Relaxed surfaces of YMg2Au (Cmcm)

Miller indices refer to the conventional cell with roughly a = 4.4 Å, b = 10.3 Å, c = 8.1 Å. A slab's termination, or an adsorbate's site, needn't be the most stable one. Unless it was free, the lattice is the bulk crystal's, which may come from another functional.

A (010) slab (6 Au, 12 Mg and 6 Y atoms), relaxed in r2SCAN:
24
Lattice="4.3483 0 0 0 8.0897 0 0 0 29.6273" pbc="T T F"
Y 0 6.067 7.857
Mg 2.174 0.505 8.585
Mg 2.174 3.54 8.585
Au 0 2.022 9.445
Au 2.174 6.067 9.727
Mg 0 4.486 10.721
Mg 0 7.648 10.721
Y 2.174 2.022 11.632
Y 2.174 6.067 12.817
Mg 0 0.434 13.75
Mg 0 3.611 13.75
Au 2.174 2.022 14.636
Au 0 6.067 14.991
Mg 2.174 4.479 15.878
Mg 2.174 7.655 15.878
Y 0 2.022 16.81
Y 0 6.067 17.996
Mg 2.174 0.442 18.906
Mg 2.174 3.603 18.906
Au 0 2.022 19.9
Au 2.174 6.067 20.183
Mg 0 4.55 21.043
Mg 0 7.584 21.043
Y 2.174 2.022 21.77

A (112) slab (8 Au, 16 Mg and 8 Y atoms), relaxed in r2SCAN:
32
Lattice="5.614 0 0 -2.246 11.39 0 0 0 25.3082" pbc="T T F"
Mg 3.223 1.457 7.686
Au -0.487 10.536 7.99
Mg -0.592 7.79 8.134
Y -0.571 4.392 8.412
Mg 2.231 6.297 8.366
Y 2.254 9.739 8.623
Au 2.204 3.6 9.041
Mg 0.507 1.303 9.087
Au 3.354 7.769 10.51
Mg -0.585 10.032 10.635
Y 3.373 1.594 11.016
Mg 3.35 5.007 11.148
Y 0.548 6.91 11.257
Mg 0.553 3.549 11.371
Au 0.547 0.782 11.902
Mg 2.213 9.882 12.011
Mg 3.401 7.355 13.298
Au 1.699 5.065 13.406
Mg 1.693 2.298 13.937
Y -0.548 10.327 14.051
Mg 4.51 0.84 14.16
Y 4.487 4.253 14.293
Mg 0.585 7.205 14.673
Au 2.26 9.468 14.798
Mg 1.739 4.544 16.221
Au 0.042 2.247 16.267
Y 3.36 7.497 16.685
Y 2.817 1.455 16.896
Mg 3.383 10.94 16.942
Mg 0.592 9.447 17.174
Au 0.487 6.701 17.318
Mg 4.637 4.39 17.622

A (130) slab (8 Au, 16 Mg and 8 Y atoms), relaxed in r2SCAN:
32
Lattice="8.0897 0 0 0 8.3267 0 0 0 25.0385" pbc="T T F"
Au 6.067 6.946 7.875
Y 6.067 4.004 8.248
Mg 4.435 0.84 8.257
Mg 7.7 0.84 8.257
Mg 0.512 6.187 8.601
Mg 3.532 6.187 8.601
Y 2.022 3.14 9.081
Au 2.022 0.079 9.276
Au 6.067 1.944 10.313
Y 6.067 7.19 10.69
Mg 4.475 4.2 11.043
Mg 7.659 4.2 11.043
Mg 0.432 1.133 11.321
Mg 3.613 1.133 11.321
Y 2.022 6.477 11.676
Au 2.022 3.385 11.989
Au 6.067 5.32 13.049
Y 6.067 2.227 13.363
Mg 4.476 7.571 13.718
Mg 7.658 7.571 13.718
Mg 0.43 4.505 13.995
Mg 3.615 4.505 13.995
Y 2.022 1.514 14.349
Au 2.022 6.76 14.726
Au 6.067 0.298 15.763
Y 6.067 5.564 15.957
Mg 4.557 2.517 16.437
Mg 7.577 2.517 16.437
Y 2.022 4.7 16.79
Mg 0.39 7.865 16.782
Mg 3.655 7.865 16.782
Au 2.022 1.758 17.163

A (001) slab (4 Au, 8 Mg and 4 Y atoms), relaxed in r2SCAN:
16
Lattice="4.3483 0 0 2.1742 5.1759 0 0 0 30.5917" pbc="T T F"
Mg 2.174 1.618 7.738
Au 4.348 2.48 9.124
Y 2.174 4.625 9.349
Mg 2.174 1.56 10.828
Mg 4.348 3.66 11.687
Y 4.348 0.605 13.3
Au 2.174 2.782 13.269
Mg 4.348 3.642 14.858
Mg 2.174 1.534 15.734
Au 4.348 2.394 17.322
Y 2.174 4.571 17.291
Mg 2.174 1.516 18.904
Mg 4.348 3.616 19.764
Y 4.348 0.55 21.243
Au 2.174 2.696 21.467
Mg 4.348 3.558 22.854

A (041) slab (10 Au, 20 Mg and 10 Y atoms), relaxed in r2SCAN:
40
Lattice="4.3483 0 0 2.1742 16.9871 0 0 0 26.9062" pbc="T T F"
Mg 2.174 14.82 7.749
Au 4.348 0.622 8.31
Mg 2.174 2.27 8.4
Mg 2.174 11.754 8.54
Y 4.348 8.952 8.628
Y 4.348 4.851 8.78
Au 4.348 13.521 8.929
Mg 4.348 16.272 9.334
Mg 2.174 6.975 10.105
Au 2.174 9.728 10.418
Mg 4.348 11.5 10.838
Y 4.348 1.444 11.006
Y 2.174 14.122 10.97
Mg 2.174 4.034 11.147
Au 4.348 5.815 11.505
Mg 4.348 8.534 11.881
Mg 4.348 16.329 12.538
Au 2.174 2.072 13.076
Y 2.174 10.704 13.337
Mg 4.348 3.862 13.439
Mg 4.348 13.305 13.467
Y 2.174 6.464 13.569
Au 2.174 15.095 13.83
Mg 4.348 0.839 14.368
Mg 4.348 8.633 15.025
Au 4.348 11.353 15.401
Mg 2.174 13.134 15.76
Y 2.174 3.046 15.936
Y 4.348 15.723 15.9
Mg 4.348 5.668 16.069
Au 2.174 7.439 16.488
Mg 2.174 10.193 16.801
Mg 4.348 0.895 17.572
Au 4.348 3.647 17.977
Y 4.348 12.317 18.126
Y 4.348 8.216 18.279
Mg 2.174 5.414 18.366
Mg 2.174 14.898 18.506
Au 4.348 16.546 18.596
Mg 2.174 2.347 19.157

A (131) slab (10 Au, 20 Mg and 10 Y atoms), relaxed in r2SCAN:
40
Lattice="8.3267 0 0 3.4062 8.5293 0 0 0 27.5454" pbc="T T F"
Mg 5.448 8.008 7.83
Y 5.268 0.935 8.589
Mg 2.208 2.452 8.576
Mg 7.533 3.445 8.562
Au 9.786 5.072 8.691
Au 8.287 0.873 8.855
Y 4.447 4.936 9.016
Mg 7.514 6.419 9.549
Mg 10.602 7.225 10.141
Y 1.868 0.007 11.022
Au 6.426 4.295 11.074
Mg 4.136 2.559 11.246
Mg 7.177 1.662 11.257
Au 8.322 8.444 11.308
Y 9.484 4.224 11.399
Mg 4.157 5.576 12.225
Mg 7.194 6.319 12.773
Y 10.207 7.719 13.569
Au 3.002 3.442 13.653
Mg 3.792 0.786 13.789
Mg 0.751 1.747 13.756
Au 4.947 7.62 13.893
Y 6.068 3.344 13.976
Mg 9.081 4.743 14.772
Mg 3.793 5.486 15.32
Y 6.791 6.839 16.146
Au 7.954 2.618 16.238
Mg 5.692 0.871 16.289
Mg 3.813 8.503 16.299
Y 2.675 2.527 16.524
Au 9.85 6.767 16.471
Mg 5.674 3.837 17.405
Mg 8.762 4.643 17.996
Y 3.502 6.127 18.529
Au 4.582 1.66 18.691
Au 6.49 5.991 18.854
Mg 2.335 0.081 18.969
Y 7.601 1.599 18.957
Mg 8.743 7.618 18.984
Mg 2.501 3.055 19.716
